Relaxed structures: Pm-3m CoGa(110) on P63/mmc Ru(10-10)

6 cells of CoGa(110) on 6 of Ru(10-10), with [1-10] along [1-210]; the film is strained by +1.0% and +0.3% in the plane and −0.3% along its normal. The learned potential PET-MAD placed the film on the substrate, for up to three pairs of terminations. DFT then relaxed up to 6 Å on each side of the interface, with the rest of the substrate held and the rest of the film rigid, and the same atoms of each slab alone.

The interface (36 Co, 36 Ga and 60 Ru atoms), relaxed in r2SCAN+rVV10:
132
Lattice="8.0975 0 0 0 8.5338 0 0 0 35.84" pbc="T T F"
Ru 0.001 3.196 6.916
Ru 2.7 3.196 6.916
Ru 5.399 3.196 6.916
Ru 0.001 7.463 6.916
Ru 2.7 7.463 6.916
Ru 5.399 7.463 6.916
Ru 1.352 1.063 7.577
Ru 4.051 1.063 7.577
Ru 6.75 1.063 7.577
Ru 1.352 5.33 7.577
Ru 4.051 5.33 7.577
Ru 6.75 5.33 7.577
Ru 1.349 3.199 9.101
Ru 4.048 3.199 9.101
Ru 6.747 3.199 9.101
Ru 1.349 7.466 9.101
Ru 4.048 7.466 9.101
Ru 6.747 7.466 9.101
Ru 0 1.065 9.871
Ru 2.699 1.065 9.871
Ru 5.398 1.065 9.871
Ru 0 5.332 9.871
Ru 2.699 5.332 9.871
Ru 5.398 5.332 9.871
Ru 2.698 3.2 11.455
Ru 5.397 3.2 11.455
Ru 8.097 3.2 11.455
Ru 2.698 7.466 11.455
Ru 5.397 7.466 11.455
Ru 8.097 7.466 11.455
Ru 1.354 1.066 12.222
Ru 4.048 1.066 12.22
Ru 6.742 1.066 12.222
Ru 1.359 5.333 12.219
Ru 4.049 5.333 12.224
Ru 6.738 5.333 12.219
Ru 1.356 3.199 13.794
Ru 4.05 3.195 13.809
Ru 6.742 3.199 13.794
Ru 1.357 7.467 13.796
Ru 4.05 7.472 13.808
Ru 6.741 7.467 13.796
Ru 0 1.066 14.542
Ru 2.717 1.066 14.543
Ru 5.38 1.066 14.545
Ru 0.001 5.334 14.479
Ru 2.707 5.333 14.576
Ru 5.394 5.333 14.576
Ru 0.001 3.23 16.066
Ru 2.73 3.19 16.119
Ru 5.37 3.19 16.12
Ru 0.001 7.436 16.069
Ru 2.734 7.476 16.119
Ru 5.366 7.476 16.12
Ru 1.309 1.065 16.77
Ru 6.788 1.065 16.772
Ru 1.259 5.333 16.792
Ru 4.052 5.328 16.844
Ru 6.846 5.334 16.794
Ru 4.045 1.076 16.919
Co 4.06 3.49 18.523
Co 4.06 7.128 18.555
Ga 1.95 2.507 18.711
Ga 6.177 2.514 18.712
Co 0.013 4.064 18.72
Co 0.014 6.581 18.73
Ga 1.952 8.123 18.697
Ga 6.177 8.115 18.698
Ga 2.359 5.31 18.901
Ga 5.761 5.309 18.905
Co 0.013 1.045 18.968
Co 4.077 1.041 19.125
Co 2.04 1.047 20.829
Co 6.096 1.047 20.833
Ga 0.018 2.512 20.797
Co 2.041 3.884 20.816
Co 6.092 3.886 20.819
Ga 0.017 5.316 20.791
Ga 4.064 5.318 20.829
Co 2.041 6.747 20.814
Co 6.091 6.746 20.816
Ga 0.018 8.119 20.799
Ga 4.067 2.544 20.852
Ga 4.067 8.088 20.863
Co 0.02 1.049 22.814
Co 4.067 1.05 22.817
Ga 2.041 2.465 22.814
Ga 6.095 2.465 22.814
Co 0.019 3.894 22.812
Co 4.067 3.905 22.833
Ga 2.033 5.316 22.81
Ga 6.102 5.316 22.811
Co 0.019 6.737 22.812
Co 4.067 6.725 22.837
Ga 2.04 8.165 22.814
Ga 6.095 8.165 22.815
Co 2.044 1.048 24.801
Co 6.092 1.048 24.801
Ga 0.019 2.471 24.823
Ga 4.068 2.471 24.823
Co 2.044 3.893 24.801
Co 6.092 3.893 24.801
Ga 0.019 5.316 24.823
Ga 4.068 5.316 24.823
Co 2.044 6.737 24.801
Co 6.092 6.737 24.801
Ga 0.019 8.16 24.823
Ga 4.068 8.16 24.823
Co 0.016 1.047 26.773
Co 4.065 1.047 26.773
Ga 2.041 2.471 26.808
Ga 6.09 2.471 26.808
Co 0.016 3.892 26.773
Co 4.065 3.892 26.773
Ga 2.041 5.316 26.808
Ga 6.09 5.316 26.808
Co 0.016 6.736 26.773
Co 4.065 6.736 26.773
Ga 2.041 8.16 26.808
Ga 6.09 8.16 26.808
Co 2.038 1.048 28.69
Co 6.087 1.048 28.69
Co 2.038 3.893 28.69
Co 6.087 3.893 28.69
Co 2.038 6.737 28.69
Co 6.087 6.737 28.69
Ga 0.016 2.47 28.966
Ga 4.064 2.47 28.966
Ga 0.016 5.315 28.966
Ga 4.064 5.315 28.966
Ga 0.016 8.159 28.966
Ga 4.064 8.159 28.966

The strained slab of Pm-3m CoGa(110) alone (36 Co and 36 Ga atoms), relaxed in r2SCAN+rVV10:
72
Lattice="8.0975 0 0 0 8.5338 0 0 0 24" pbc="T T F"
Ga 2.05 2.474 6.843
Ga 6.099 2.474 6.843
Ga 2.05 5.319 6.843
Ga 6.099 5.319 6.843
Ga 2.05 8.164 6.843
Ga 6.099 8.164 6.843
Co 0.026 1.052 7.108
Co 4.075 1.052 7.108
Co 0.026 3.896 7.108
Co 4.075 3.896 7.108
Co 0.026 6.741 7.108
Co 4.075 6.741 7.108
Co 2.052 1.052 9.032
Co 6.1 1.052 9.032
Ga 0.027 2.474 8.999
Ga 4.076 2.474 8.999
Co 2.052 3.896 9.032
Co 6.1 3.896 9.032
Ga 0.027 5.319 8.999
Ga 4.076 5.319 8.999
Co 2.052 6.741 9.032
Co 6.1 6.741 9.032
Ga 0.027 8.163 8.999
Ga 4.076 8.163 8.999
Co 0.028 1.052 11.01
Co 4.077 1.052 11.01
Ga 2.053 2.474 10.989
Ga 6.101 2.474 10.989
Co 0.028 3.896 11.01
Co 4.077 3.896 11.01
Ga 2.053 5.319 10.989
Ga 6.101 5.319 10.989
Co 0.028 6.741 11.01
Co 4.077 6.741 11.01
Ga 2.053 8.163 10.989
Ga 6.101 8.163 10.989
Co 2.054 1.052 12.983
Co 6.103 1.052 12.983
Ga 0.03 2.474 13.005
Ga 4.078 2.474 13.005
Co 2.054 3.896 12.983
Co 6.103 3.896 12.983
Ga 0.03 5.319 13.005
Ga 4.078 5.319 13.005
Co 2.054 6.741 12.983
Co 6.103 6.741 12.983
Ga 0.03 8.164 13.005
Ga 4.078 8.164 13.005
Co 0.026 1.05 14.954
Co 4.075 1.05 14.954
Ga 2.051 2.474 14.99
Ga 6.1 2.474 14.99
Co 0.026 3.895 14.954
Co 4.075 3.895 14.954
Ga 2.051 5.319 14.99
Ga 6.1 5.319 14.99
Co 0.026 6.74 14.954
Co 4.075 6.74 14.954
Ga 2.051 8.164 14.99
Ga 6.1 8.164 14.99
Co 2.049 1.051 16.872
Co 6.097 1.051 16.872
Co 2.049 3.896 16.872
Co 6.097 3.896 16.872
Co 2.049 6.74 16.872
Co 6.097 6.74 16.872
Ga 0.026 2.473 17.147
Ga 4.075 2.473 17.147
Ga 0.026 5.318 17.147
Ga 4.075 5.318 17.147
Ga 0.026 8.163 17.147
Ga 4.075 8.163 17.147
